Relaxed surfaces of CsAlPd2Ge (P4/nmm)

Miller indices refer to the conventional cell with roughly a = 4.2 Å, c = 14.1 Å. A slab's termination, or an adsorbate's site, needn't be the most stable one. Unless it was free, the lattice is the bulk crystal's, which may come from another functional.

A (001) slab (4 Al, 4 Cs, 4 Ge and 8 Pd atoms), relaxed in r2SCAN+rVV10 with the first 6 atoms held:
20
Lattice="5.8737 0 0 0 5.8737 0 0 0 30.8669" pbc="T T F"
Ge 4.405 0 13.107
Ge 1.468 2.937 13.107
Cs 1.468 0 15.349
Cs 4.405 2.937 15.349
Pd 4.405 0 17.664
Pd 1.468 2.937 17.664
Cs 4.405 0 8.374
Ge 1.468 0 10.428
Ge 4.405 2.937 10.428
Pd 0.002 1.47 11.769
Pd 2.935 1.47 11.769
Pd 0.002 4.403 11.769
Pd 2.935 4.403 11.769
Al 2.942 1.463 19.015
Al 5.869 1.463 19.015
Al 2.942 4.41 19.015
Al 5.869 4.41 19.015
Pd 1.468 0 20.361
Pd 4.405 2.937 20.361
Cs 1.468 2.937 22.503

A (103) slab (8 Al, 8 Cs, 8 Ge and 16 Pd atoms), relaxed in r2SCAN+rVV10:
40
Lattice="4.1533 0 0 0 19.1082 0 0 0 27.401" pbc="T T F"
Al 1.038 14.304 8.444
Pd 3.115 4.807 8.701
Cs 3.115 8.914 8.663
Cs 1.038 18.5 8.838
Pd 1.038 11.898 8.917
Ge 3.115 2.415 8.958
Ge 1.038 5.847 9.194
Pd 3.115 15.279 9.172
Al 3.115 12.903 9.776
Pd 1.038 3.386 9.905
Pd 3.115 2.06 11.424
Al 1.038 11.592 11.353
Pd 1.038 9.217 12.004
Ge 3.115 18.78 12.018
Cs 1.038 15.751 12.13
Cs 3.115 6.179 12.195
Pd 3.115 12.624 12.224
Ge 1.038 3.1 12.326
Pd 1.038 0.7 12.924
Al 3.115 10.244 12.904
Al 1.038 9.015 14.497
Pd 3.115 18.558 14.477
Ge 3.115 16.158 15.075
Pd 1.038 6.635 15.177
Cs 1.038 13.079 15.206
Cs 3.115 3.508 15.271
Ge 1.038 0.478 15.383
Pd 3.115 10.042 15.397
Al 3.115 7.666 16.048
Pd 1.038 17.198 15.977
Pd 3.115 15.872 17.496
Al 1.038 6.355 17.625
Pd 1.038 3.979 18.229
Ge 3.115 13.411 18.207
Ge 1.038 16.843 18.443
Pd 3.115 7.36 18.484
Cs 3.115 0.759 18.563
Cs 1.038 10.345 18.738
Pd 1.038 14.451 18.7
Al 3.115 4.954 18.957

A (101) slab (6 Al, 6 Cs, 6 Ge and 12 Pd atoms), relaxed in r2SCAN+rVV10 with the first 10 atoms held:
30
Lattice="4.1533 0 0 0 15.0706 0 0 0 27.1048" pbc="T T F"
Ge 3.115 3.675 12.186
Pd 1.038 11.198 12.182
Pd 1.038 4.96 12.554
Al 3.115 12.495 12.554
Cs 3.115 8.401 13.541
Cs 1.038 0.947 13.564
Pd 3.115 4.388 14.551
Al 1.038 11.923 14.551
Ge 1.038 5.673 14.919
Pd 3.115 13.22 14.922
Ge 3.115 5.159 8.142
Pd 1.038 12.308 8.535
Pd 1.038 6.031 8.86
Al 3.115 13.442 8.926
Cs 3.115 9.301 8.978
Cs 1.038 2.238 9.224
Pd 3.115 5.609 10.677
Al 1.038 13.229 10.77
Ge 1.038 6.937 11.082
Pd 3.115 14.527 11.09
Ge 3.115 2.41 16.022
Pd 1.038 9.891 16.015
Al 3.115 11.189 16.335
Pd 1.038 3.739 16.428
Cs 3.115 7.11 17.881
Cs 1.038 0.046 18.127
Pd 3.115 3.316 18.245
Al 1.038 10.976 18.179
Pd 3.115 12.11 18.57
Ge 1.038 4.189 18.963

A (313) slab (18 Al, 18 Cs, 18 Ge and 36 Pd atoms), relaxed in r2SCAN+rVV10 with the first 36 atoms held:
90
Lattice="13.134 0 0 1.3134 15.0132 0 0 0 28.774" pbc="T T F"
Pd 9.851 3.025 12.272
Ge 5.91 7.768 12.343
Cs 1.97 12.857 12.32
Pd 3.94 9.23 12.626
Pd 10.507 9.23 12.626
Cs 12.477 5.604 12.932
Ge 8.537 10.693 12.909
Pd 3.284 0.422 12.98
Al 1.313 1.896 13.259
Al 7.88 1.896 13.259
Pd 5.91 3.37 13.539
Ge 1.97 8.112 13.61
Cs 11.164 13.201 13.587
Pd 6.567 9.575 13.893
Pd 13.134 9.575 13.893
Pd 12.477 0.766 14.247
Cs 8.537 5.948 14.199
Ge 4.597 11.037 14.176
Al 3.94 2.241 14.527
Al 10.507 2.241 14.527
Pd 1.97 3.715 14.806
Ge 11.164 8.457 14.878
Cs 7.224 13.546 14.855
Pd 2.627 9.92 15.16
Pd 9.194 9.92 15.16
Ge 13.791 11.382 15.443
Pd 8.537 1.111 15.515
Cs 4.597 6.293 15.466
Al 6.567 2.585 15.794
Al 13.134 2.585 15.794
Pd 11.164 4.059 16.074
Ge 7.224 8.802 16.145
Cs 3.284 13.891 16.122
Pd 5.254 10.264 16.428
Pd 11.821 10.264 16.428
Ge 9.851 11.727 16.711
Cs 11.708 5.691 7.837
Pd 9.681 8.541 9.024
Ge 7.567 9.564 9.116
Cs 10.437 12.086 9.13
Cs 6.987 5.726 9.269
Ge 1.171 7.763 9.522
Al 0.503 0.647 9.62
Al 11.462 2.297 9.571
Pd 9.114 2.986 9.585
Pd 4.689 2.554 9.922
Ge 3.229 8.926 9.911
Al 6.975 1.839 9.955
Pd 12.101 8.547 10.286
Pd 5.556 9.014 10.31
Pd 12.742 14.882 10.307
Cs 5.786 12.553 10.663
Al 2.703 1.437 10.808
Al 9.334 0.948 10.889
Pd 0.532 2.72 10.953
Ge 10.051 7.347 11.039
Pd 8.024 8.797 11.437
Cs 3.25 5.294 11.52
Pd 1.38 9.176 11.537
Pd 7.19 0.093 11.68
Ge 12.438 10.473 11.7
Al 11.837 1.534 12.124
Al 5.207 1.554 12.051
Pd 4.689 1.285 16.729
Al 2.725 2.766 16.891
Al 9.095 3.065 16.975
Cs 0.742 6.519 17.153
Pd 7.044 4.51 17.333
Ge 3.327 9.069 17.379
Pd 1.244 10.347 17.53
Cs 12.438 14.281 17.526
Pd 7.753 10.697 17.623
Pd 7.145 1.536 18.021
Ge 5.75 12.183 17.966
Pd 0.735 2.197 18.14
Al 11.646 3.031 18.204
Al 5.162 3.152 18.329
Cs 9.88 7.028 18.288
Pd 3.684 11.028 18.746
Pd 10.234 10.549 18.776
Pd 9.636 2.083 19.137
Pd 2.957 3.63 19.053
Ge 12.567 10.731 19.158
Al 7.691 3.496 19.447
Ge 1.513 11.938 19.413
Cs 5.46 7.329 19.755
Ge 8.206 9.963 19.944
Cs 8.798 13.728 19.948
Pd 6.109 11.037 20.009
Cs 4.159 14.93 20.089

A (105) slab (20 Al, 20 Cs, 20 Ge and 40 Pd atoms), relaxed in r2SCAN+rVV10:
100
Lattice="8.3067 0 0 0 25.3205 0 0 0 28.3306" pbc="T T F"
Cs 3.117 3.999 8.08
Cs 1.035 16.578 8.183
Pd 0.977 6.627 8.973
Pd 5.255 6.629 8.975
Al 1.05 9.063 9.035
Al 5.181 9.063 9.037
Ge 3.15 19.331 8.955
Ge 7.227 19.33 8.95
Pd 3.114 21.718 9.27
Pd 7.263 21.718 9.26
Pd 7.269 9.881 9.916
Al 3.115 7.391 10.018
Pd 3.115 9.842 9.99
Ge 1.032 22.577 10.037
Ge 5.192 22.591 10.038
Al 7.27 7.455 10.148
Pd 1.034 20.032 10.08
Pd 5.19 20.051 10.126
Cs 7.271 0.372 10.413
Cs 3.109 0.259 10.592
Cs 5.189 12.954 10.58
Cs 1.04 12.886 10.672
Al 1.031 5.729 11.245
Al 5.201 5.732 11.247
Ge 3.117 15.897 11.233
Ge 7.262 15.894 11.238
Pd 3.12 18.366 11.242
Pd 7.257 18.364 11.237
Pd 1.055 3.272 11.272
Pd 5.177 3.274 11.267
Pd 3.115 6.509 12.333
Al 3.117 4.024 12.4
Al 7.268 3.991 12.374
Pd 7.27 6.469 12.4
Pd 1.035 16.662 12.351
Pd 5.19 16.658 12.351
Ge 1.033 19.14 12.355
Ge 5.192 19.136 12.391
Cs 1.031 9.544 13.021
Cs 5.202 9.555 13.014
Cs 3.115 22.132 13.006
Cs 7.264 22.151 12.998
Pd 3.111 14.987 13.541
Al 1.042 2.32 13.561
Al 5.189 2.333 13.558
Pd 7.27 14.986 13.55
Pd 1.032 25.168 13.637
Pd 5.197 25.179 13.625
Ge 3.122 12.521 13.679
Ge 7.263 12.517 13.675
Pd 3.11 3.093 14.705
Pd 7.275 3.104 14.694
Ge 1.043 15.755 14.656
Ge 5.185 15.752 14.652
Al 3.118 0.619 14.772
Al 7.265 0.632 14.769
Pd 1.036 13.287 14.781
Pd 5.196 13.285 14.789
Cs 1.043 6.122 15.333
Cs 5.192 6.14 15.325
Cs 3.105 18.717 15.317
Cs 7.276 18.728 15.31
Ge 3.115 9.137 15.939
Pd 1.036 21.803 15.931
Al 5.189 24.248 15.931
Ge 7.274 9.132 15.976
Pd 3.116 11.614 15.979
Pd 7.271 11.61 15.979
Pd 5.192 21.763 15.997
Al 1.038 24.281 15.956
Pd 1.049 9.908 17.093
Pd 5.186 9.906 17.089
Ge 1.044 12.379 17.092
Ge 5.19 12.375 17.097
Al 3.106 22.54 17.083
Al 7.276 22.543 17.085
Pd 3.13 24.999 17.064
Pd 7.251 25 17.058
Cs 5.198 2.693 17.739
Cs 7.267 15.386 17.658
Cs 3.117 15.318 17.75
Cs 1.035 2.58 17.918
Pd 3.117 8.221 18.204
Al 1.037 20.817 18.182
Ge 3.115 5.681 18.292
Ge 7.274 5.695 18.294
Pd 7.273 8.241 18.25
Pd 5.191 18.43 18.34
Al 5.192 20.882 18.313
Pd 1.037 18.392 18.415
Pd 1.043 6.554 19.071
Pd 5.193 6.554 19.061
Al 3.125 19.209 19.294
Al 7.257 19.21 19.296
Ge 1.08 8.942 19.38
Ge 5.157 8.941 19.376
Pd 3.052 21.643 19.355
Pd 7.33 21.645 19.357
Cs 7.272 11.694 20.148
Cs 5.189 24.274 20.25

A (102) slab (6 Al, 6 Cs, 6 Ge and 12 Pd atoms), relaxed in r2SCAN+rVV10 with the first 12 atoms held:
30
Lattice="4.1533 0 0 0 16.6995 0 0 0 26.7177" pbc="T T F"
Ge 1.038 4.861 11.322
Ge 3.115 1.509 11.793
Pd 1.038 2.668 12.458
Al 1.038 11.018 12.458
Cs 1.038 15.23 12.479
Pd 3.115 12.188 13.129
Pd 1.038 8.815 13.589
Cs 3.115 5.774 14.239
Pd 3.115 1.635 14.26
Al 3.115 9.985 14.26
Ge 1.038 2.795 14.925
Ge 3.115 16.142 15.396
Ge 3.115 3.674 8.113
Cs 1.038 0.623 8.683
Pd 1.038 4.438 8.962
Al 1.038 13.039 9.211
Pd 3.115 14.133 9.696
Cs 3.115 7.674 9.885
Pd 1.038 10.732 10.022
Pd 3.115 3.67 10.679
Al 3.115 11.876 10.678
Pd 1.038 0.633 16.039
Al 1.038 9.128 16.04
Pd 3.115 10.271 16.696
Cs 1.038 13.33 16.833
Pd 1.038 6.871 17.022
Al 3.115 7.964 17.507
Pd 3.115 16.565 17.756
Cs 3.115 3.68 18.035
Ge 1.038 0.63 18.604

A (203) slab (12 Al, 12 Cs, 12 Ge and 24 Pd atoms), relaxed in r2SCAN+rVV10 with the first 22 atoms held:
60
Lattice="4.1533 0 0 0 31.5395 0 0 0 28.8828" pbc="T T F"
Pd 1.038 3.783 12.534
Pd 3.115 19.553 12.534
Pd 1.038 10.018 12.955
Cs 1.038 31.213 13.027
Ge 1.038 20.781 13.062
Al 3.115 11.257 13.488
Al 1.038 27.027 13.488
Cs 3.115 7.071 13.948
Ge 3.115 17.504 13.913
Pd 3.115 28.267 14.02
Pd 3.115 2.962 14.441
Pd 1.038 18.732 14.441
Cs 1.038 14.623 14.935
Pd 1.038 24.967 14.862
Ge 1.038 4.191 14.97
Al 1.038 10.437 15.395
Al 3.115 26.207 15.395
Ge 3.115 0.914 15.821
Pd 3.115 11.676 15.928
Cs 3.115 22.021 15.856
Pd 1.038 2.142 16.349
Pd 3.115 17.912 16.349
Ge 3.115 4.386 8.202
Cs 1.038 1.379 8.999
Pd 1.038 5.219 8.983
Cs 3.115 8.476 9.506
Pd 1.038 11.48 9.516
Al 3.115 12.579 10.007
Ge 3.115 19.382 9.951
Al 1.038 28.691 10.023
Pd 3.115 29.833 10.376
Pd 3.115 4.638 10.746
Pd 1.038 20.185 10.748
Cs 1.038 16.396 10.783
Pd 1.038 26.491 11.091
Ge 1.038 5.905 11.29
Cs 3.115 23.444 11.316
Al 3.115 27.703 11.615
Al 1.038 12.209 11.817
Ge 3.115 2.534 11.991
Pd 3.115 13.452 12.269
Pd 1.038 8.242 16.614
Ge 1.038 19.161 16.892
Al 3.115 9.485 17.066
Al 1.038 25.531 17.267
Ge 3.115 15.789 17.593
Cs 1.038 29.79 17.567
Pd 3.115 26.743 17.792
Pd 3.115 1.51 18.135
Cs 3.115 5.299 18.099
Pd 1.038 17.057 18.137
Pd 1.038 23.401 18.507
Ge 1.038 2.313 18.931
Al 1.038 9.116 18.876
Al 3.115 24.543 18.86
Pd 3.115 10.215 19.367
Cs 1.038 13.218 19.377
Pd 3.115 16.476 19.9
Cs 3.115 20.315 19.883
Ge 1.038 17.308 20.681

A (203) slab (18 Al, 18 Cs, 18 Ge and 36 Pd atoms), relaxed in r2SCAN+rVV10 with the first 22 atoms held:
90
Lattice="4.1533 0 0 0 31.5395 0 0 0 34.606" pbc="T T F"
Al 1.038 10.437 15.395
Al 3.115 26.207 15.395
Ge 3.115 0.914 15.821
Pd 3.115 11.676 15.928
Cs 3.115 22.021 15.856
Pd 1.038 2.142 16.349
Pd 3.115 17.912 16.349
Pd 1.038 8.377 16.77
Cs 1.038 29.573 16.843
Ge 1.038 19.14 16.877
Al 3.115 9.617 17.303
Al 1.038 25.386 17.303
Ge 3.115 15.863 17.729
Cs 3.115 5.43 17.763
Pd 3.115 26.626 17.836
Pd 3.115 1.322 18.257
Pd 1.038 17.091 18.257
Pd 1.038 23.327 18.678
Ge 1.038 2.55 18.785
Cs 1.038 12.982 18.75
Al 1.038 8.796 19.211
Al 3.115 24.566 19.211
Ge 3.115 4.452 8.352
Cs 1.038 1.414 9.049
Pd 1.038 5.275 9.138
Pd 1.038 11.669 9.429
Cs 3.115 8.578 9.623
Al 3.115 12.689 10.046
Al 1.038 28.693 10.042
Ge 3.115 19.415 10.123
Pd 3.115 29.85 10.406
Cs 1.038 16.35 10.803
Pd 3.115 4.694 10.883
Pd 1.038 20.209 10.932
Pd 1.038 26.528 11.204
Ge 1.038 5.955 11.445
Cs 3.115 23.475 11.4
Al 3.115 27.759 11.683
Al 1.038 12.078 11.817
Ge 3.115 2.529 12.012
Pd 3.115 13.305 12.398
Pd 1.038 3.763 12.607
Pd 3.115 19.568 12.681
Pd 1.038 9.887 12.946
Cs 1.038 31.237 13.074
Ge 1.038 20.829 13.247
Al 3.115 11.097 13.527
Al 1.038 27.068 13.591
Ge 3.115 17.439 13.883
Cs 3.115 7.085 14.104
Pd 3.115 28.308 14.092
Pd 3.115 2.966 14.462
Pd 1.038 18.664 14.471
Pd 1.038 24.957 14.84
Ge 1.038 4.21 15.009
Cs 1.038 14.629 14.984
Cs 3.115 20.374 19.622
Ge 3.115 30.793 19.597
Pd 3.115 10.046 19.766
Pd 1.038 0.497 20.144
Pd 3.115 16.339 20.135
Pd 1.038 6.695 20.514
Cs 1.038 27.918 20.503
Ge 1.038 17.564 20.723
Al 3.115 7.935 21.015
Al 1.038 23.906 21.079
Ge 3.115 14.174 21.359
Cs 3.115 3.766 21.532
Pd 3.115 25.116 21.66
Pd 1.038 15.435 21.925
Pd 3.115 31.24 21.999
Pd 1.038 21.698 22.208
Ge 1.038 0.935 22.594
Al 3.115 22.925 22.789
Al 1.038 7.244 22.923
Cs 1.038 11.528 23.206
Ge 3.115 29.048 23.161
Pd 3.115 8.475 23.402
Pd 3.115 14.794 23.675
Pd 1.038 30.309 23.723
Cs 3.115 18.653 23.803
Pd 1.038 5.153 24.2
Ge 1.038 15.589 24.483
Al 3.115 6.31 24.564
Al 1.038 22.314 24.56
Cs 1.038 26.425 24.983
Pd 3.115 23.334 25.177
Pd 3.115 29.728 25.468
Cs 3.115 2.05 25.557
Ge 1.038 30.551 26.254

A (313) slab (18 Al, 18 Cs, 18 Ge and 36 Pd atoms), relaxed in r2SCAN+rVV10 with the first 34 atoms held:
90
Lattice="13.134 0 0 1.3134 15.0132 0 0 0 28.4943" pbc="T T F"
Ge 11.164 8.457 12.063
Pd 2.627 9.92 12.346
Pd 9.194 9.92 12.346
Ge 13.791 11.382 12.629
Pd 8.537 1.111 12.7
Cs 4.597 6.293 12.652
Al 6.567 2.585 12.98
Al 13.134 2.585 12.98
Pd 11.164 4.059 13.259
Ge 7.224 8.802 13.331
Cs 3.284 13.891 13.308
Pd 5.254 10.264 13.613
Pd 11.821 10.264 13.613
Cs 0.657 6.638 13.919
Ge 9.851 11.727 13.896
Pd 4.597 1.456 13.968
Al 2.627 2.93 14.247
Al 9.194 2.93 14.247
Pd 7.224 4.404 14.527
Ge 3.284 9.146 14.598
Cs 12.477 14.235 14.575
Pd 1.313 10.609 14.881
Pd 7.88 10.609 14.881
Pd 0.657 1.801 15.235
Cs 9.851 6.982 15.187
Ge 5.91 12.071 15.164
Al 5.254 3.275 15.515
Al 11.821 3.275 15.515
Pd 3.284 4.749 15.794
Cs 8.537 14.58 15.842
Ge 12.477 9.491 15.865
Pd 3.94 10.954 16.148
Pd 10.507 10.954 16.148
Ge 1.97 12.416 16.431
Cs 2.87 12.073 8.335
Cs 3.782 5.43 8.466
Pd 1.773 8.829 8.717
Ge 12.813 9.896 8.74
Pd 0.813 0.226 9.178
Al 12.042 1.675 9.287
Ge 6.376 8.232 9.332
Pd 10.021 2.929 9.533
Cs 12.429 5.839 9.581
Ge 8.45 9.439 9.62
Al 5.434 1.463 9.657
Pd 4.19 9.097 10.037
Pd 10.785 9.583 9.986
Pd 3.335 0.529 10.321
Cs 11.325 13.128 10.303
Al 7.989 2.011 10.498
Al 1.432 2.073 10.538
Pd 5.996 3.51 10.773
Ge 2.137 7.955 10.877
Pd 13.274 9.469 11.143
Pd 6.617 9.794 11.236
Cs 8.605 5.919 11.264
Ge 4.545 11.094 11.388
Pd 12.6 0.728 11.479
Al 10.575 2.162 11.752
Al 3.937 2.425 11.768
Cs 7.314 13.395 11.801
Pd 1.939 3.868 12.037
Pd 9.882 1.992 16.458
Al 7.883 3.435 16.726
Al 1.246 3.698 16.743
Cs 5.82 7.478 16.693
Pd 12.354 5.131 17.015
Ge 8.589 9.779 17.107
Cs 4.529 14.954 17.23
Pd 6.517 11.079 17.259
Pd 12.994 11.404 17.351
Ge 10.997 12.919 17.617
Pd 5.824 2.35 17.722
Al 3.831 3.849 17.996
Al 10.389 3.787 17.956
Pd 8.486 5.331 18.173
Cs 1.809 7.745 18.192
Pd 2.349 11.29 18.508
Pd 8.944 11.776 18.457
Al 6.387 4.397 18.837
Cs 12.526 0.021 18.914
Ge 4.684 11.434 18.874
Pd 1.8 2.931 18.961
Al 12.913 4.185 19.208
Ge 6.758 12.641 19.162
Pd 11.007 5.634 19.317
Ge 13.455 10.977 19.754
Pd 11.361 12.044 19.777
Cs 8.038 0.43 20.028
Cs 10.264 8.8 20.159

A (104) slab (8 Al, 8 Cs, 8 Ge and 16 Pd atoms), relaxed in r2SCAN+rVV10 with the first 15 atoms held:
40
Lattice="4.1533 0 0 0 22.0426 0 0 0 27.2987" pbc="T T F"
Ge 1.038 1.726 11.927
Cs 3.115 4.765 12.253
Al 1.038 10.304 12.285
Pd 1.038 21.325 12.285
Pd 1.038 7.852 12.633
Pd 3.115 11.19 13.301
Al 3.115 8.739 13.649
Pd 3.115 19.76 13.649
Cs 1.038 14.277 13.681
Ge 3.115 17.316 14.007
Ge 1.038 20.639 14.657
Cs 3.115 1.635 14.982
Al 1.038 7.173 15.014
Pd 1.038 18.195 15.014
Pd 1.038 4.722 15.362
Cs 1.038 20.835 8.245
Ge 3.115 1.632 8.533
Pd 3.115 4.037 8.57
Ge 1.038 4.976 9.246
Cs 3.115 8.063 9.28
Pd 1.038 2.449 9.598
Al 1.038 13.392 9.775
Pd 1.038 10.952 9.914
Pd 3.115 14.256 10.617
Pd 3.115 0.839 10.906
Al 3.115 11.821 10.916
Cs 1.038 17.361 10.993
Ge 3.115 20.42 11.258
Pd 3.115 8.062 16.035
Al 3.115 5.619 16.32
Pd 3.115 16.69 16.367
Cs 1.038 10.995 16.639
Ge 3.115 14.166 16.722
Pd 1.038 15.121 17.372
Ge 1.038 17.533 17.421
Al 1.038 4.316 17.786
Cs 3.115 20.566 17.858
Pd 1.038 1.869 17.969
Pd 3.115 5.228 18.736
Al 3.115 2.763 18.774

A (213) slab (12 Al, 12 Cs, 12 Ge and 24 Pd atoms), relaxed in r2SCAN+rVV10 with the first 20 atoms held:
60
Lattice="9.2871 0 0 -1.8574 15.5217 0 0 0 25.9148" pbc="T T F"
Al 1.393 3.501 11.657
Pd 0.464 11.262 11.657
Pd -0.464 5.093 12.04
Ge -1.393 12.843 12.044
Pd 6.037 2.242 12.142
Cs 2.322 7.587 12.075
Ge 5.108 10.014 12.137
Cs 1.393 15.269 12.106
Al 4.179 3.834 12.524
Pd 3.25 11.595 12.524
Al 6.965 4.168 13.391
Pd 6.037 11.928 13.391
Cs 8.823 0.415 13.839
Pd 5.108 5.76 13.773
Cs 7.894 8.254 13.809
Ge 4.179 13.51 13.778
Pd 2.322 2.909 13.875
Ge 1.393 10.681 13.871
Al 0.464 4.501 14.258
Pd -0.464 12.262 14.258
Cs 0.906 6.537 7.959
Pd 4.573 1.643 8.207
Cs -0.202 13.735 8.201
Ge 3.746 9.349 8.252
Ge 5.95 10.427 8.261
Pd -0.976 10.255 8.362
Al -0.026 2.673 8.46
Pd 6.952 3.21 8.501
Al 2.526 2.38 9.136
Pd 1.668 10.232 9.272
Cs 6.122 6.807 9.94
Cs 5.042 14.71 9.914
Al 5.093 2.965 10.052
Pd 4.311 10.9 10.051
Pd 3.176 4.479 10.344
Ge -0.346 9.282 10.412
Ge 2.312 12.288 10.368
Pd 0.582 1.511 10.48
Al 7.877 3.127 10.787
Pd 7.001 10.89 10.807
Al 3.268 4.875 15.128
Pd 2.286 12.633 15.108
Pd 1.276 6.491 15.435
Ge 6.975 11.235 15.547
Ge 0.346 14.241 15.502
Pd 7.968 3.523 15.571
Al 6.051 5.037 15.863
Pd 4.976 12.623 15.864
Cs 5.022 1.195 15.975
Cs 4.245 8.814 16.001
Pd 7.619 13.291 16.643
Al -0.669 5.622 16.779
Pd 4.192 4.792 17.414
Al 1.884 5.329 17.455
Pd 0.976 13.268 17.553
Pd 6.572 6.359 17.708
Cs 0.202 9.788 17.714
Ge 3.337 13.096 17.653
Ge 5.541 14.175 17.663
Cs 0.951 1.465 17.956

A (113) slab (10 Al, 10 Cs, 10 Ge and 20 Pd atoms), relaxed in r2SCAN+rVV10 with the first 20 atoms held:
50
Lattice="5.8737 0 0 2.9369 16.9557 0 0 0 28.3726" pbc="T T F"
Pd 1.468 4.663 11.954
Pd 4.405 4.663 11.954
Ge 5.874 2.757 12.514
Cs 2.937 8.484 12.559
Pd 5.874 14.293 12.655
Al 4.405 12.378 13.208
Al 7.342 12.378 13.208
Pd 5.874 10.462 13.762
Ge 2.937 5.042 13.903
Cs 2.937 16.271 13.858
Pd 1.468 3.137 14.463
Pd 4.405 3.137 14.463
Ge 2.937 1.231 15.023
Cs 5.874 6.958 15.069
Pd 2.937 12.767 15.164
Al 4.405 10.852 15.718
Al 7.342 10.852 15.718
Pd 2.937 8.936 16.271
Ge 5.874 3.516 16.412
Cs 5.874 14.745 16.367
Cs 5.874 2.713 8.393
Al 4.377 15.431 8.384
Al 7.371 15.431 8.384
Pd 5.874 13.568 8.763
Ge 2.937 7.856 8.877
Cs 5.874 10.099 9.435
Pd 1.474 6.142 9.549
Pd 4.399 6.142 9.549
Ge 2.937 4.248 9.987
Pd 2.937 15.865 10.277
Al 4.389 13.863 10.737
Al 7.358 13.863 10.737
Pd 2.937 11.923 11.262
Cs 2.937 0.886 11.363
Ge 5.874 6.661 11.408
Pd 1.448 1.606 16.943
Pd 4.426 1.606 16.943
Ge 2.937 16.545 17.496
Cs 2.937 5.421 17.586
Pd 5.874 11.357 17.633
Al 4.468 9.404 18.15
Al 7.279 9.404 18.15
Ge 2.937 1.996 18.899
Pd 1.488 0.087 19.342
Pd 4.386 0.087 19.342
Pd 5.874 7.842 19.267
Pd 2.937 8.16 19.467
Cs 2.937 13.004 19.528
Ge 5.874 15.321 20.033
Cs 5.874 3.329 20.515

A (115) slab (20 Al, 20 Cs, 20 Ge and 40 Pd atoms), relaxed in r2SCAN+rVV10 with the first 32 atoms held:
100
Lattice="5.8737 0 0 0 41.2553 0 0 0 26.6929" pbc="T T F"
Cs 0 20.065 11.83
Cs 2.937 40.692 11.83
Pd 0 16.348 12.244
Pd 2.937 36.976 12.244
Al 1.468 14.356 12.315
Al 4.405 14.356 12.315
Al 1.468 34.983 12.315
Al 4.405 34.983 12.315
Pd 0 12.363 12.386
Pd 2.937 32.99 12.386
Cs 0 8.646 12.801
Cs 2.937 29.274 12.801
Pd 1.468 2.996 13.346
Pd 4.405 2.996 13.346
Ge 0 4.981 13.267
Pd 1.468 23.624 13.346
Pd 4.405 23.624 13.346
Ge 2.937 25.608 13.267
Ge 0 1.012 13.426
Ge 2.937 21.64 13.426
Cs 2.937 17.974 13.892
Cs 0 38.602 13.892
Pd 2.937 14.258 14.307
Pd 0 34.885 14.307
Pd 2.937 10.272 14.449
Al 1.468 12.265 14.378
Al 4.405 12.265 14.378
Pd 0 30.9 14.449
Al 1.468 32.893 14.378
Al 4.405 32.893 14.378
Cs 2.937 6.556 14.863
Cs 0 27.183 14.863
Pd 2.937 37.11 8.274
Al 1.448 39.017 8.285
Al 4.426 39.017 8.285
Cs 0 13.26 8.387
Cs 2.937 33.595 8.448
Ge 0 9.068 9.102
Ge 2.937 29.64 9.115
Pd 0 17.898 9.223
Ge 0 5.296 9.309
Ge 2.937 25.856 9.301
Pd 1.461 7.226 9.399
Pd 4.412 7.226 9.399
Pd 1.478 27.796 9.393
Pd 4.395 27.796 9.393
Cs 0 1.671 9.469
Pd 2.937 18.172 9.505
Cs 2.937 22.218 9.582
Pd 0 39.061 10.224
Pd 2.937 14.423 10.343
Al 1.523 16.435 10.312
Al 4.35 16.435 10.312
Pd 0 35.03 10.328
Al 1.462 37.023 10.271
Al 4.412 37.023 10.271
Cs 2.937 10.79 10.676
Cs 0 31.381 10.718
Pd 1.487 5.083 11.304
Pd 4.386 5.083 11.304
Ge 2.937 7.157 11.33
Pd 1.452 25.682 11.301
Pd 4.422 25.682 11.301
Ge 0 27.753 11.322
Ge 2.937 3.097 11.363
Ge 0 23.699 11.361
Ge 2.937 2.896 15.33
Ge 0 23.549 15.332
Pd 1.487 0.91 15.389
Pd 4.386 0.91 15.389
Ge 0 19.495 15.371
Pd 1.452 21.566 15.392
Pd 4.422 21.566 15.392
Ge 2.937 40.091 15.363
Cs 0 15.867 15.975
Cs 2.937 36.458 16.017
Pd 2.937 32.825 16.35
Al 1.462 10.225 16.422
Al 4.412 10.225 16.422
Pd 0 12.218 16.365
Al 1.523 30.813 16.381
Al 4.35 30.813 16.381
Pd 0 8.187 16.469
Cs 2.937 25.03 17.111
Cs 0 4.322 17.224
Pd 2.937 29.077 17.187
Pd 1.478 19.453 17.3
Pd 4.395 19.453 17.3
Pd 1.461 40.022 17.293
Pd 4.412 40.022 17.293
Ge 0 0.697 17.383
Ge 2.937 21.392 17.392
Pd 0 29.351 17.47
Ge 2.937 17.608 17.577
Ge 0 38.18 17.591
Cs 2.937 13.653 18.244
Cs 0 33.989 18.305
Al 1.448 8.231 18.408
Al 4.426 8.231 18.408
Pd 2.937 10.138 18.419
